Relaxed structures: amorphous Ge27Si5Se47Te21

A learned potential made each cell by melting and quenching, and DFT then relaxed it at 0 K.

A cell of the glass, with its volume free (27 Ge, 47 Se, 5 Si and 21 Te atoms), relaxed in r2SCAN+rVV10:
100
Lattice="14.7695 0 0 0 14.7695 0 0 0 14.7695" pbc="T T T"
Ge 1.742 13.235 0.039
Ge 5.08 3.783 0.405
Se 3.984 5.888 0.672
Ge 13.668 10.939 0.842
Ge 5.588 7.651 0.869
Se 6.735 11.842 1.034
Te 9.866 3.786 1.34
Se 7.789 6.946 1.302
Te 14.344 13.316 1.444
Te 3.365 14.761 1.389
Ge 14.213 4.626 1.461
Te 0.492 9.01 1.463
Ge 4.507 11.078 1.508
Se 14.69 2.286 1.653
Te 11.342 10.856 2.009
Te 5.745 2.168 2.392
Ge 11.998 4.738 2.515
Se 11.562 7.088 2.537
Se 4.49 8.935 2.532
Se 9.293 13.774 3.139
Ge 13.756 7.832 3.224
Te 3.535 12.678 3.256
Te 0.661 5.885 3.512
Ge 7.47 6.354 3.594
Ge 14.565 2.247 4.017
Te 10.686 1.119 4.075
Se 5.223 5.913 4.188
Se 8.475 4.336 4.336
Ge 6.133 3.731 4.429
Se 7.375 11.182 4.495
Se 8.539 8.114 4.681
Se 1.915 2.829 4.919
Te 12.455 3.61 4.903
Si 8.067 13.309 4.95
Se 14.422 0.133 5.068
Se 6.274 14.743 5.132
Te 12.375 8.926 5.155
Se 5.137 8.923 6.011
Si 1.194 1.222 6.417
Se 5.163 3.12 6.513
Ge 10.182 0.601 6.606
Si 6.837 10.359 6.568
Se 10.356 6.016 6.864
Si 8.586 7.46 6.879
Se 9.286 13.205 6.872
Ge 6.614 1.318 7.043
Se 13.613 10.218 7.016
Se 2.692 14.548 7.227
Se 8.727 2.332 7.349
Se 2.375 10.484 7.288
Se 3.202 6.155 7.698
Se 7.051 6.111 7.837
Se 8.6 9.543 7.837
Se 6.002 12.073 7.8
Ge 5.123 7.495 7.922
Se 13.861 6.524 7.959
Se 12.009 0.767 8.141
Se 0.316 2.264 8.217
Si 13.569 8.648 8.716
Ge 4.252 10.775 8.724
Ge 11.661 6.296 8.827
Se 5.916 0.211 9.042
Te 14.307 13.043 9.226
Se 3.551 2.827 9.349
Ge 1.302 11.138 9.296
Ge 1.761 0.605 9.392
Se 11.501 8.462 9.773
Ge 3.081 5.145 9.895
Se 4.994 8.838 9.866
Se 7.412 3.508 10.24
Se 11.392 4.345 10.153
Ge 11.125 14.644 10.162
Se 0.348 9.216 10.329
Ge 5.518 2.081 10.447
Se 10.713 12.277 10.404
Se 3.189 11.991 10.475
Se 1.025 5.55 10.734
Se 9.007 0.64 10.862
Te 6.642 12.15 11.69
Se 12.722 0.517 11.835
Ge 8.984 13.231 11.787
Ge 14.05 13.34 11.823
Te 4.596 5.952 11.868
Ge 6.996 4.959 12.054
Se 8.829 6.541 12.153
Ge 10.888 5.275 12.306
Te 4.953 0.732 12.645
Se 1.356 14.166 12.623
Te 12.934 11.041 12.967
Te 12.825 6.927 13.114
Se 5.683 8.763 13.501
Se 9.305 9.764 13.467
Te 10.968 3.079 13.692
Te 0.062 5.174 13.683
Te 3.203 2.477 13.812
Ge 7.113 10.661 13.797
Se 7.139 3.625 14.036
Se 9.664 13.608 14.058
Te 2.969 11.02 14.163
Ge 10.636 11.501 14.371

A cell of the glass, with its volume free (27 Ge, 47 Se, 5 Si and 21 Te atoms), relaxed in r2SCAN+rVV10:
100
Lattice="14.7009 0 0 0 14.7009 0 0 0 14.7009" pbc="T T T"
Te 6.471 3.425 0.012
Te 3.394 5.926 0.323
Te 11.196 0.335 0.385
Ge 7.802 11.42 0.525
Se 5.511 11.944 0.582
Ge 3.113 1.706 0.815
Se 14.512 8.607 0.813
Si 10.534 9.265 0.883
Ge 0.747 5.529 0.976
Se 8.254 9.105 0.989
Se 0.717 2.816 1.072
Te 9.069 3.535 1.526
Ge 11.223 12.699 1.549
Se 2.127 14.146 1.623
Ge 14.225 0.175 1.836
Te 8.819 0.655 1.857
Se 3.216 8.659 2.115
Se 8.964 12.492 2.405
Se 12.407 5.635 2.517
Se 6.152 6.289 2.585
Ge 13.224 7.89 2.702
Se 11.234 9.186 3.04
Se 3.837 2.552 3.066
Ge 1.557 2.869 3.349
Se 12.947 12.516 3.297
Ge 5.044 8.129 3.605
Se 7.847 3.294 3.842
Se 12.774 2.403 4.001
Te 6.584 10.156 4.068
Se 1.103 4.989 4.321
Si 7.381 5.459 4.31
Ge 2.204 8.929 4.269
Ge 13.449 4.66 4.427
Se 5.15 13.868 4.546
Se 9.245 6.702 4.807
Te 0.172 1.279 4.907
Te 14.446 8.427 4.912
Te 2.229 11.389 5.066
Ge 4.787 11.633 5.287
Se 7.396 13.862 5.283
Se 3.744 7.6 5.53
Ge 12.117 12.41 5.593
Se 10.732 14.329 5.928
Se 6.311 5.383 6.305
Te 11.141 10.103 6.324
Se 3.072 2.09 6.434
Se 12.431 5.592 6.369
Si 8.203 6.625 6.82
Se 14.085 12.831 6.875
Ge 6.728 13.432 7.538
Se 7.712 8.712 7.611
Se 5.224 11.631 7.644
Se 1.512 5.609 7.858
Ge 1.82 3.265 8.132
Ge 13.905 5.08 8.177
Si 3.87 1.091 8.345
Te 0.807 9.254 8.31
Ge 10.161 14.294 8.25
Se 6.101 0.832 8.501
Se 9.229 5.669 8.606
Se 9.577 1.861 8.666
Te 14.104 2.539 8.698
Ge 13.884 11.236 8.668
Se 2.511 14.027 8.666
Se 11.556 10.657 8.766
Se 8.547 12.648 8.8
Te 5.193 6.741 9.625
Ge 7.75 7.325 9.556
Se 3.423 2.804 9.823
Se 12.931 6.432 9.862
Se 11.643 13.994 10.084
Ge 3.581 9.375 10.435
Ge -0.001 7.934 10.458
Se 6.809 3.384 10.664
Se 14.453 12.298 10.701
Ge 10.415 1.195 10.821
Ge 3.063 13.39 10.932
Ge 1.898 11.24 11.315
Se 5.441 13.395 11.307
Ge 5.771 5.271 11.646
Te 2.185 7.368 11.688
Te 8.539 8.381 11.714
Se 13.315 9.165 12.038
Te 12.072 2.696 12.055
Se 8.609 0.562 12.276
Te 1.997 0.653 12.32
Ge 7.986 2.803 12.619
Se 4.87 9.505 12.599
Te 10.025 4.429 12.93
Ge 5.794 11.644 12.875
Se 8.238 11.847 12.962
Te 3.924 4.043 13.084
Te 14.185 5.373 13.266
Te 7.388 6.408 13.396
Se 2.031 11.378 13.743
Si 13.32 7.661 13.761
Ge 1.409 13.594 14.098
Se 13.751 13.653 14.398
Se 11.13 7.376 14.458
Se 11.44 11.056 14.519

A cell of the glass, with its volume free (27 Ge, 47 Se, 5 Si and 21 Te atoms), relaxed in r2SCAN+rVV10:
100
Lattice="14.805 0 0 0 14.805 0 0 0 14.805" pbc="T T T"
Se 4.221 10.846 0.14
Se 0.098 2.276 0.182
Ge 10.704 3.355 0.392
Te 8.139 3.523 0.47
Te 10.11 12.641 0.709
Ge 6.129 6.764 0.772
Ge 2.246 11.801 1.112
Se 11.564 7.439 1.847
Se 1.263 9.716 1.807
Te 6.5 13.621 1.901
Se 0.335 5.774 2.012
Ge 5.234 9.864 2.102
Se 4.448 7.621 2.206
Ge 13.847 1.959 2.299
Te 7.661 5.387 2.38
Se 7.577 9.799 2.373
Te 13.122 14.296 2.45
Se 3.478 4.048 2.648
Te 2.388 13.797 2.79
Te 11.665 3.41 2.915
Ge 12.958 5.823 2.893
Ge 8.385 12.054 2.952
Ge 4.721 13.024 3.609
Ge 1.396 4.481 3.723
Te 14.667 10.337 3.765
Se 6.559 2.212 3.934
Si 11.241 7.961 4.055
Se 4.428 10.703 4.154
Se 9.509 0.485 4.288
Se 0.314 2.434 4.253
Ge 4.767 3.616 4.598
Se 11.233 10.175 4.63
Se 9.206 7.357 4.89
Se 12.88 6.715 5.074
Te 12.331 14.559 5.065
Se 5.572 5.759 5.351
Ge 3.137 7.268 5.366
Si 5.829 1.081 5.793
Se 5.501 13.644 5.763
Se 1.583 5.4 5.863
Te 1.708 10.17 5.892
Si 9.714 9.233 6.107
Te 0.031 13.566 6.103
Si 9.27 1.48 6.24
Se 9.501 3.791 6.172
Se 3.876 2.229 6.289
Se 7.782 10.299 6.455
Se 7.364 1.09 7.486
Se 10.912 0.968 7.822
Se 12.662 4.478 7.839
Ge 5.63 6.007 7.765
Se 10.915 8.233 7.824
Te 14.732 9.684 7.895
Se 11.394 12.143 7.938
Se 0.359 1.806 8.016
Si 10.753 3.26 7.991
Te 3.8 7.846 7.968
Ge 13.831 12.166 8.007
Se 2.887 13.98 8.093
Se 7.829 6.789 8.157
Ge 7.818 12.075 8.25
Se 5.511 11.266 8.6
Ge 11.073 10.154 9.162
Ge 14.198 3.484 9.383
Ge 1.201 0.131 9.497
Te 5.565 4.073 9.482
Se 0.995 5.234 9.459
Ge 4.47 13.08 9.658
Ge 7.957 5.089 9.802
Se 9.724 3.517 10.019
Se 8.857 10.289 10.109
Te 14.08 13.384 10.299
Se 5.997 14.724 10.476
Ge 3.557 6.901 10.738
Se 12.616 7.093 10.945
Se 5.486 8.431 10.983
Te 12.762 9.64 11.142
Ge 0.166 6.63 11.203
Te 13.104 2.358 11.443
Se 3.255 12.008 11.38
Se 10.03 13.872 11.43
Se 2.138 1.065 11.459
Te 1.652 8.669 11.516
Se 8.554 6.021 11.878
Ge 9.198 11.717 12.007
Ge 6.548 7.059 12.535
Ge 2.554 13.863 12.656
Ge 6.124 14.025 12.731
Se 0.691 5.479 13.227
Te 6.893 11.584 13.182
Ge 13.847 3.83 13.46
Te 11.042 10.735 13.601
Ge 9.67 14.555 13.699
Se 7.568 0.808 13.787
Se 5.138 5.556 13.781
Te 0.674 12.692 14.024
Se 11.926 5.077 14.13
Se 4.268 14.612 14.11
Se 11.431 1.289 14.233
Se 7.353 8.384 14.344

A cell of the glass, with its volume free (27 Ge, 47 Se, 5 Si and 21 Te atoms), relaxed in r2SCAN+rVV10:
100
Lattice="14.6516 0 0 0 14.6516 0 0 0 14.6516" pbc="T T T"
Se 12.966 0.703 0.315
Te 9.766 8.808 1.141
Te 7.266 5.769 1.341
Se 6.8 11.642 1.376
Se 14.558 5.912 1.461
Se 0.732 13.041 1.529
Te 10.025 2.551 1.714
Ge 1.014 7.964 1.887
Ge 14.537 0.55 2.099
Se 5.476 2.113 2.059
Se 1.595 2.432 2.207
Ge 5.748 4.349 2.929
Ge 8.983 4.65 2.904
Se 2.768 10.712 2.91
Te 3.398 8.099 3.013
Te 10.469 11.713 3.032
Se 13.906 9.144 3.088
Ge 3.61 1.661 3.436
Ge 7.899 11.186 3.434
Te 3.367 5.12 3.454
Se 10.718 6.116 3.609
Se 3.718 13.93 3.636
Se 7.316 8.88 3.872
Ge 10.953 2.202 4.07
Ge 0.934 10.313 4.32
Te 13.024 0.603 4.438
Ge 10.868 13.596 4.821
Te 7.426 4.148 4.958
Ge 11.731 4.436 4.951
Se 14.116 4.736 4.977
Se 0.035 12.453 4.953
Se 9.392 0.792 5.239
Te 6.798 12.649 5.233
Te 12.077 8.855 5.549
Ge 3.319 2.397 5.825
Si 3.459 14.209 5.921
Se 1.595 8.795 6.007
Se 1.574 0.824 6.209
Ge 7.264 8.802 6.276
Se 5.066 0.991 6.721
Se 5.089 7.963 6.864
Se 3.318 12.182 6.911
Te 2.603 4.604 7.031
Ge 14.147 8.721 7.039
Te 8.23 11.114 7.021
Se 11.246 12.605 6.965
Ge 13.607 12.369 7.083
Se 11.361 4.549 7.292
Ge 13.727 4.913 7.331
Te 8.885 7.051 7.293
Te 10.71 8.946 8.034
Se 14.356 6.902 8.522
Se 14.069 10.594 8.531
Se 14.261 14.219 8.456
Te 0.749 3.454 8.71
Se 6.389 4.965 8.897
Se 10.534 1.178 9.072
Ge 5.599 7.206 9.093
Si 3.754 12.728 9.105
Se 6.003 12.787 9.522
Ge 12.32 14.447 9.802
Se 6.79 1.738 9.877
Se 3.069 0.067 10.017
Se 2.573 10.981 9.983
Se 6.962 8.875 10.128
Se 11.66 4.605 10.625
Se 3.797 7.23 10.637
Se 11.258 12.485 10.615
Ge 5.352 0.075 10.734
Ge 5.65 3.635 10.753
Si 11.197 2.395 10.906
Se 3.334 3.334 11.142
Se 13.302 9.47 11.37
Se 13.094 1.25 11.498
Te 10.467 8.009 11.501
Ge 5.152 8.891 11.684
Se 8.595 6.28 12.009
Ge 12.905 11.676 12.114
Se 14.476 6.364 12.233
Te 3.78 10.995 12.205
Si 10.254 4.787 12.438
Se 8.2 11.185 12.458
Se 0.204 13.003 12.455
Se 9.612 2.584 12.566
Se 6.284 4.107 12.994
Te 8.256 13.666 13.014
Te 5.679 14.458 13.324
Ge 13.753 8.291 13.419
Se 0.613 3.123 13.464
Ge 3.925 3.779 13.469
Ge 11.341 7.725 13.943
Ge 0.977 5.379 14.035
Se 3.246 6.001 14.109
Te 5.719 8.425 14.189
Se 12.115 11.751 14.349
Ge 2.481 1.846 14.378
Se 11.264 5.368 14.412
Te 1.164 9.462 14.421
Ge 7.751 10.043 14.526
Si 13.83 13.272 14.499

A cell of the glass, with its volume free (27 Ge, 47 Se, 5 Si and 21 Te atoms), relaxed in r2SCAN+rVV10:
100
Lattice="14.8006 0 0 0 14.8006 0 0 0 14.8006" pbc="T T T"
Ge 6.693 10.739 0.014
Te 4.98 8.928 0.611
Te 1.089 8.684 0.886
Ge 7.172 3.957 0.973
Te 2.915 10.705 1.124
Ge 0.077 5.317 1.245
Se 0.171 2.846 1.371
Se 7.726 6.233 1.422
Te 12.405 1.759 1.506
Te 9.838 0.086 1.85
Te 11.38 7.29 1.851
Se 7.284 12.085 1.931
Te 13.879 14.273 1.89
Ge 9.035 10.49 2.02
Se 11.287 11.162 2.192
Se 1.926 5.567 2.931
Se 7.241 3.116 3.243
Te 12.77 5.272 3.186
Ge 0.825 8.572 3.533
Ge 10.897 13.129 3.468
Ge 7.646 5.454 3.655
Te 2.359 13.595 3.7
Se 8.419 9.093 3.859
Si 10.259 7.774 4.067
Te 3.565 1.171 4.165
Ge 8.486 0.627 4.286
Se 0.377 10.792 4.427
Se 5.766 6.596 4.5
Se 2.946 8.307 4.532
Te 13.15 13.834 4.503
Te 14.494 2.527 4.686
Ge 13.875 7.187 4.678
Se 4.113 12.08 4.843
Ge 1.268 4.608 4.99
Se 9.534 5.824 5.061
Se 10.417 1.91 5.17
Se 9.274 12.861 5.235
Ge 2.498 10.451 5.467
Te 11.979 8.639 5.692
Se 3.272 4.179 6.149
Se 0.142 6.123 6.475
Ge 2.788 1.876 6.55
Ge 6.078 6.371 6.819
Ge 10.09 0.923 7.221
Te 0.286 1.681 7.25
Se 6.312 4.009 7.247
Se 6.25 10.214 7.161
Te 10.966 13.166 7.318
Se 7.81 0.567 7.621
Se 4.021 7.156 7.775
Te 2.134 10.494 8.047
Se 4.296 0.922 8.115
Ge 8.058 6.856 8.216
Se 9.162 8.952 8.232
Ge 4.438 9.412 8.422
Te 9.887 5.069 8.468
Se 11.4 2.088 8.823
Ge 8.477 13.301 8.841
Ge 7.181 11.03 9.365
Si 5.999 4.266 9.497
Se 12.667 7.625 9.537
Se 5.561 12.968 9.557
Se 12.758 13.876 9.691
Si 3.614 1.817 10.118
Se 3.785 4.109 10.101
Ge 10.648 8.692 10.084
Se 6.648 6.398 10.166
Se 13.964 4.224 10.394
Si 11.169 0.568 10.509
Se 7.247 2.644 10.533
Se 14.45 10.783 10.538
Se 1.48 1.13 10.592
Se 10.428 10.98 10.733
Se 4.886 9.447 10.835
Se 9.232 14.3 10.968
Ge 9.841 5.197 11.064
Ge 12.548 11.993 11.22
Ge 13.767 8.651 11.378
Ge 4.776 11.787 11.419
Ge 11.978 4.004 11.701
Se 4.799 0.863 11.828
Se 0.912 7.357 11.803
Se 9.762 7.44 11.918
Se 2.569 12.317 12.052
Ge 7.916 4.138 12.3
Si 14.779 5.3 12.265
Ge 2.682 14.697 12.293
Se 11.673 1.692 12.424
Te 5.975 5.743 13.139
Se 6.455 12.316 13.066
Se 1.739 4.325 13.271
Se 12.611 12.945 13.361
Se 12.867 5.193 13.589
Te 12.403 9.005 13.576
Ge 0.285 2.25 13.677
Se 8.722 2.942 14.234
Se 1.9 0.47 14.41
Te 14.069 10.998 14.419
Se 8.74 9.498 14.683
Te 4.808 3.909 14.78

A cell of the glass, with its volume free (27 Ge, 47 Se, 5 Si and 21 Te atoms), relaxed in r2SCAN+rVV10:
100
Lattice="14.8478 0 0 0 14.8478 0 0 0 14.8478" pbc="T T T"
Se 1.755 13.579 0.026
Se 10.507 2.323 0.235
Se 5.35 14.141 0.38
Ge 3.234 0.442 0.555
Ge 11.795 11.564 0.71
Te 6.831 2.754 0.894
Se 0.284 3.868 0.906
Si 2.523 3.343 1.055
Se 3.765 8.852 1.108
Ge 2.333 6.974 1.348
Se 7.151 11.564 1.64
Se 3.751 5.091 1.804
Se 13.161 10.078 1.989
Ge 9.115 2.839 2.123
Se 11.314 13.145 2.424
Ge 5.411 12.918 2.52
Se 2.773 1.619 2.553
Se 9.569 9.074 2.606
Te 10.085 5.183 2.68
Se 6.525 6.925 2.906
Se 12.58 2.113 3.055
Te 0.448 7.136 3.126
Se 3.477 11.812 3.103
Ge 7.698 10.288 3.558
Ge 12.862 11.786 3.603
Se 9.124 1.226 3.904
Se 0.909 9.488 4.073
Te 0.236 12.987 4.17
Ge 8.228 6.01 4.282
Se 5.796 14.309 4.352
Te 5.764 8.765 4.542
Te 14.599 2.593 4.644
Se 12.474 7.142 4.71
Ge 10.587 8.593 4.677
Si 11.175 1.737 4.779
Se 8.796 11.92 4.942
Ge 3.877 13.046 5.327
Se 7.236 4.346 5.639
Ge 14.249 0.181 5.651
Te 11.708 10.697 5.886
Se 11.873 14.695 5.929
Se 9.005 7.478 6.038
Te 2.62 6.771 6.079
Te 2.608 2.918 6.179
Se 11.222 3.507 6.275
Ge 0.919 8.766 6.381
Ge 13.257 8.536 6.516
Te 5.235 10.976 6.808
Ge 7.744 11.497 7.018
Ge 9.014 3.731 7.105
Te 1.968 10.647 7.826
Se 0.325 14.668 7.854
Ge 2.405 0.988 7.958
Te 4.806 14.79 7.992
Se 7.966 1.868 8.14
Se 14.481 4.612 8.347
Se 8.185 13.468 8.277
Ge 1.955 4.151 8.42
Se 12.053 7.589 8.375
Te 9.089 9.827 8.522
Te 3.383 6.327 8.651
Se 9.348 5.007 9.114
Se 13.179 11.149 9.08
Te 4.472 12.59 9.59
Si 0.432 10.6 9.847
Se 2.417 2.351 9.92
Si 12.793 9.07 9.959
Ge 8.887 11.958 9.966
Ge 8.058 3.227 10.078
Se 7.263 7.618 10.369
Ge 14 3.95 10.609
Se 0.041 8.479 10.631
Se 5.895 3.981 10.67
Ge 1.354 14.209 10.814
Te 13.04 1.567 10.898
Se 10.682 13.079 11.012
Te 12.311 5.789 11.339
Se 11.161 9.136 11.568
Se 1.045 11.835 11.6
Te 3.945 9.613 11.684
Se 8.807 1.773 11.813
Ge 6.542 9.404 11.752
Te 3.933 14.267 11.831
Ge 6.591 5.872 11.929
Se 7.513 11.568 11.852
Se 1.075 4.41 11.962
Ge 11.25 11.344 12.522
Te 14.79 0.574 12.737
Se 4.51 5.954 13.091
Te 8.761 5.605 13.316
Se 13.151 12.115 13.685
Ge 8.626 3.07 13.817
Se 12.698 5.261 13.798
Ge 4.609 8.212 13.825
Si 0.127 5.192 13.867
Ge 3.786 12.41 13.885
Se 3.375 2.363 13.995
Se 6.884 8.823 14.033
Se 1.246 7.172 14.093
Se 9.813 10.992 14.384
